Relaxed structures: I41md NbP(103) on Ia-3 Lu2O3(110)

3 cells of NbP(103) on 1 of Lu2O3(110), with [3-3-1] along [1-1-1]; the film is strained by +2.4% and −4.5% in the plane and +0.4% along its normal. The learned potential PET-MAD placed the film on the substrate, for up to three pairs of terminations. DFT then relaxed up to 6 Å on each side of the interface, with the rest of the substrate held and the rest of the film rigid, and the same atoms of each slab alone.

The interface (40 Lu, 30 Nb, 60 O and 30 P atoms), relaxed in r2SCAN+rVV10:
160
Lattice="8.8676 0 0 -2.9559 8.3605 0 0 0 43.2" pbc="T T F"
O 0.826 4.126 6.749
O 3.718 2.289 6.833
Lu 4.181 0.213 6.979
O 6.438 5.718 6.971
O 2.374 6.754 6.99
Lu 1.488 2.146 7.153
Lu 4.46 6.322 7.19
O 8.203 1.874 7.34
Lu -1.201 4.028 7.331
O 2.187 0.006 7.373
Lu 1.667 5.172 8.421
O 3.911 5.049 8.732
O 5.08 7.588 8.703
O 5.077 0.771 8.76
Lu 4.254 2.891 8.836
Lu -1.661 7.018 8.751
O 1.996 2.998 9.031
O 6.369 3.281 8.999
O -0.438 5.22 8.988
Lu 7.225 1.225 9.095
O 1.968 6.208 10.429
O -0.718 8.261 10.351
Lu 4.228 6.411 10.478
O -0.435 2.232 10.623
Lu -1.466 4.191 10.695
Lu 1.472 8.357 10.71
O 6.359 6.129 10.77
Lu 1.685 1.959 10.923
O 3.935 2.155 10.93
O 6.63 0.071 11.035
Lu -1.282 7.177 12.281
O 6.361 3.132 12.357
O -0.449 5.082 12.442
O 3.927 5.407 12.365
Lu 7.586 1.322 12.521
Lu 1.674 5.503 12.521
O 1.985 3.361 12.6
O 0.832 0.77 12.685
O 0.832 7.595 12.677
Lu 4.238 3.274 12.761
O 3.788 8.356 14.011
Lu 7.194 4.319 14.091
O -2.252 6.504 14.096
O 3.659 1.77 14.246
Lu 1.478 2.09 14.331
Lu 4.434 6.27 14.331
O -0.704 2.41 14.416
O 2.252 6.037 14.566
Lu 1.674 8.222 14.571
O 5.079 4.185 14.651
Lu 7.586 0.906 15.901
O 2.123 3.41 15.977
O -0.832 4.946 15.985
O 0.971 0.819 16.062
Lu 4.238 2.858 16.141
Lu -1.674 7.038 16.141
O 0.449 7.459 16.22
O 5.463 1.048 16.305
O 4.941 7.134 16.297
Lu 1.282 5.364 16.381
O 5.208 4.094 17.631
O 7.896 2.046 17.716
Lu 1.282 2.229 17.711
O 2.507 6.411 17.866
Lu 4.434 0 17.951
O 3.405 1.95 18.036
Lu -1.478 4.18 17.951
Lu 4.63 6.132 18.191
O -1.985 6.315 18.186
O 0.703 4.267 18.271
Lu 4.635 2.996 19.498
O 0.949 1.255 19.608
O 0.455 7.34 19.614
O 5.471 0.892 19.701
Lu 7.584 1.335 19.777
Lu 1.661 5.512 19.768
O 4.961 7.558 19.772
O 3.756 4.939 19.874
O 6.754 3.437 19.978
Lu -1.684 7.483 19.953
O 3.658 2.253 21.254
Lu 4.227 0.115 21.362
O 0.778 4.25 21.354
O 6.667 5.941 21.463
Lu 4.404 6.29 21.536
Lu 1.451 2.115 21.602
O 2.253 6.616 21.643
O 2.115 0.045 21.839
O 8.113 1.912 21.851
Lu -1.295 4.032 21.908
O 5.106 7.74 22.904
O 3.916 4.912 22.992
Lu 4.207 2.907 23.201
Lu 1.79 5.048 23.156
Lu -1.794 7.143 23.178
O 2.075 2.957 23.422
O 4.992 0.761 23.512
Lu 7.142 1.066 23.626
O 6.486 3.218 23.676
O -0.259 5.671 23.777
P 2.245 0.121 25.341
P 6.099 5.771 25.394
Nb 4.648 0.563 25.743
P 4.252 2.899 25.812
Nb 6.573 3.386 25.823
Nb -0.306 6.054 25.808
P -0.3 1.91 25.91
P 3.71 7.522 25.917
P 1.749 4.753 26.005
Nb 2.058 2.329 26.627
Nb 4.09 5.167 26.699
Nb -2.781 7.913 26.658
P 0.949 7.35 27.714
P 5.894 1.754 27.763
P -1.033 4.563 27.758
Nb -0.598 2.16 28.429
Nb 3.347 7.739 28.424
P 1.419 0.747 28.491
P 3.357 3.517 28.519
Nb 1.367 4.962 28.457
P 5.372 6.333 28.517
Nb 3.82 1.127 29.118
Nb 5.778 3.919 29.124
Nb -1.096 6.712 29.132
P 7.584 0.562 30.31
P 0.682 3.344 30.321
P 2.66 6.138 30.318
Nb 1.113 0.955 30.986
P 5.099 2.317 30.997
Nb 3.084 3.742 30.986
P -1.798 5.104 30.997
Nb 5.054 6.529 30.986
P 0.173 7.891 30.997
Nb 7.492 2.716 31.644
Nb 0.595 5.503 31.644
Nb 2.566 8.29 31.644
P 2.381 2.146 32.855
P 4.351 4.933 32.855
P -2.546 7.72 32.855
P 6.842 1.084 33.488
Nb 4.8 2.527 33.494
P -0.056 3.871 33.488
Nb 6.77 5.314 33.494
P 1.915 6.658 33.488
Nb -0.127 8.101 33.494
Nb 0.367 1.484 34.262
Nb 2.338 4.271 34.262
Nb 4.309 7.058 34.262
P 4.144 0.9 35.355
P 6.115 3.687 35.355
P -0.782 6.474 35.355
Nb 6.48 1.341 35.855
Nb -0.417 4.128 35.855
Nb 1.554 6.915 35.855
P 1.523 2.755 36.298
P 3.494 5.542 36.298
P 5.464 8.328 36.298
Nb 2.028 0.31 36.429
Nb 3.999 3.097 36.429
Nb 5.97 5.884 36.429

The strained slab of I41md NbP(103) alone (30 Nb and 30 P atoms), relaxed in r2SCAN+rVV10:
60
Lattice="8.8676 0 0 -2.9559 8.3605 0 0 0 25.6" pbc="T T F"
P 2.292 0.109 7.215
P 4.263 2.896 7.215
P 6.233 5.682 7.215
P -0.32 1.955 7.822
P 1.651 4.742 7.822
P 3.621 7.529 7.822
Nb 4.58 0.582 8.012
Nb 6.55 3.368 8.012
Nb -0.347 6.155 8.012
Nb 2.091 2.341 8.485
Nb 4.062 5.128 8.485
Nb 6.032 7.915 8.485
P 5.876 1.755 9.793
P -1.021 4.542 9.793
P 0.949 7.329 9.793
P 1.408 0.734 10.354
Nb -0.588 2.146 10.374
P 3.378 3.521 10.354
Nb 1.382 4.933 10.374
P 5.349 6.308 10.354
Nb 3.353 7.719 10.374
Nb 3.797 1.134 11.044
Nb 5.768 3.921 11.044
Nb -1.129 6.708 11.044
P 7.602 0.534 12.235
P 0.705 3.321 12.235
P 2.676 6.108 12.235
Nb 1.122 0.936 12.886
P 5.108 2.298 12.897
Nb 3.092 3.723 12.886
P -1.789 5.085 12.897
Nb 5.063 6.509 12.886
P 0.181 7.871 12.897
Nb 7.501 2.697 13.544
Nb 0.604 5.484 13.544
Nb 2.574 8.271 13.544
P 2.389 2.127 14.754
P 4.36 4.914 14.754
P -2.537 7.7 14.754
P 6.85 1.065 15.388
Nb 4.808 2.508 15.393
P -0.047 3.852 15.388
Nb 6.779 5.294 15.393
P 1.924 6.639 15.388
Nb -0.118 8.081 15.393
Nb 0.376 1.465 16.162
Nb 2.347 4.252 16.162
Nb 4.317 7.038 16.162
P 4.153 0.881 17.254
P 6.124 3.668 17.254
P -0.773 6.455 17.254
Nb 6.489 1.322 17.754
Nb -0.408 4.109 17.754
Nb 1.563 6.895 17.754
P 1.532 2.736 18.197
P 3.502 5.522 18.197
P 5.473 8.309 18.197
Nb 2.037 0.291 18.328
Nb 4.008 3.078 18.328
Nb 5.978 5.865 18.328

The interface (40 Lu, 30 Nb, 60 O and 30 P atoms), relaxed in r2SCAN+rVV10:
160
Lattice="8.8676 0 0 -2.9559 8.3605 0 0 0 43.2" pbc="T T F"
O 4.967 0.748 6.829
O 5.231 7.742 6.83
Lu 1.667 4.94 6.902
O 3.803 4.956 6.907
O -0.438 5.33 6.997
Lu 4.214 2.812 7.094
Lu -1.708 7.018 7.115
O 1.951 2.932 7.171
O 6.278 3.157 7.222
Lu 7.052 1.133 7.274
Lu 4.241 6.384 8.408
O -0.742 8.266 8.439
O 1.949 6.173 8.569
O -0.464 2.188 8.724
Lu -1.437 4.136 8.659
Lu 1.444 8.334 8.743
O 6.373 6.112 8.837
Lu 1.635 1.945 9.04
O 6.568 0.085 9.1
O 3.904 2.103 9.084
O 6.369 3.146 10.45
O 3.954 5.439 10.422
Lu -1.287 7.152 10.402
O -0.446 5.077 10.543
Lu 7.564 1.327 10.613
Lu 1.678 5.506 10.635
O 1.973 3.367 10.703
O 0.82 0.745 10.799
O 0.807 7.6 10.786
Lu 4.249 3.291 10.85
O 3.788 8.356 12.124
Lu 7.194 4.319 12.204
O -2.252 6.504 12.209
O 3.659 1.77 12.359
Lu 1.478 2.09 12.444
Lu 4.434 6.27 12.444
O -0.704 2.41 12.529
O 2.252 6.037 12.679
Lu 1.674 8.222 12.684
O 5.079 4.185 12.764
Lu 7.586 0.906 14.014
O 2.123 3.41 14.09
O -0.832 4.946 14.098
O 0.971 0.819 14.175
Lu 4.238 2.858 14.254
Lu -1.674 7.038 14.254
O 0.449 7.459 14.333
O 5.463 1.048 14.418
O 4.941 7.134 14.41
Lu 1.282 5.364 14.494
O 5.208 4.094 15.744
O 7.896 2.046 15.829
Lu 1.282 2.229 15.824
O 2.507 6.411 15.979
Lu 4.434 0 16.064
O 3.405 1.95 16.149
Lu -1.478 4.18 16.064
Lu 4.63 6.132 16.304
O -1.985 6.315 16.299
O 0.703 4.267 16.384
Lu 4.63 2.997 17.634
O 0.971 1.226 17.718
O 0.449 7.312 17.71
O 5.463 0.901 17.795
Lu 7.586 1.322 17.874
Lu 1.674 5.503 17.874
O 6.744 3.414 18.03
O 3.788 4.951 18.038
O 4.941 7.541 17.953
Lu -1.674 7.454 18.114
Lu 4.241 0.153 19.418
O 3.643 2.335 19.44
O 0.826 4.163 19.359
O 6.626 5.967 19.603
Lu 1.465 2.091 19.699
Lu 4.444 6.259 19.693
O 2.261 6.605 19.745
O 8.159 1.824 19.893
Lu -1.286 4.03 19.89
O -0.833 8.354 20.041
Lu 1.7 5.075 21.238
O 5.032 0.828 21.29
O 3.917 4.995 21.372
O 5.131 7.504 21.441
Lu 4.232 2.884 21.516
O 6.363 3.263 21.523
Lu -1.639 7.089 21.51
O -0.481 5.272 21.629
O 2.042 2.924 21.664
Lu 7.203 1.138 21.78
O -0.319 2.286 22.915
O 2.004 6.292 22.884
Lu -1.375 4.071 23.118
Lu 4.115 6.445 23.099
O -0.805 8.277 23.121
Lu 1.455 8.275 23.109
O 6.512 0.078 23.495
Lu 1.62 1.919 23.531
O 3.869 2.196 23.657
O 5.951 5.476 23.782
P 6.437 2.772 25.347
P -0.37 5.502 25.299
Nb 4.055 2.314 25.689
P 1.432 8.319 25.731
Nb 6.033 5.183 25.788
P 0.126 0.976 25.9
P 2.005 3.714 25.871
P 3.979 6.494 25.98
Nb -0.879 7.859 25.972
Nb 6.606 0.559 26.564
Nb -0.366 3.337 26.619
Nb 1.644 6.073 26.661
P 4.765 3.901 27.703
P 2.778 1.127 27.769
P -2.129 6.669 27.765
Nb 0.398 0.723 28.412
P 7.248 2.13 28.448
Nb 2.368 3.511 28.401
Nb 4.339 6.284 28.44
P 0.343 4.912 28.478
P 2.359 7.736 28.473
Nb 4.85 1.759 29.093
Nb 6.815 4.53 29.106
Nb -0.059 7.323 29.096
P 1.084 2.327 30.284
P 3.05 5.108 30.291
P 5.024 7.902 30.297
P 3.568 0.568 30.967
Nb 7.554 1.93 30.956
P 5.538 3.355 30.967
Nb 0.656 4.716 30.956
P -1.359 6.142 30.967
Nb 2.627 7.503 30.956
Nb 1.176 0.17 31.614
Nb 3.147 2.957 31.614
Nb 5.117 5.744 31.614
P 6.283 0.735 32.825
P -0.614 3.522 32.825
P 1.357 6.309 32.825
Nb 3.866 0.355 33.464
P 1.825 1.8 33.458
Nb 5.836 3.142 33.464
P 3.795 4.587 33.458
Nb -1.061 5.929 33.464
P 5.766 7.374 33.458
Nb 8.301 1.403 34.232
Nb 1.404 4.19 34.232
Nb 3.375 6.977 34.232
P 4.521 1.983 35.325
P 6.492 4.769 35.325
P -0.406 7.556 35.325
Nb 2.187 1.545 35.825
Nb 4.158 4.332 35.825
Nb 6.128 7.119 35.825
P 7.143 0.129 36.268
P 0.246 2.916 36.268
P 2.217 5.703 36.268
Nb 6.64 2.578 36.399
Nb -0.256 5.364 36.399
Nb 1.714 8.151 36.399
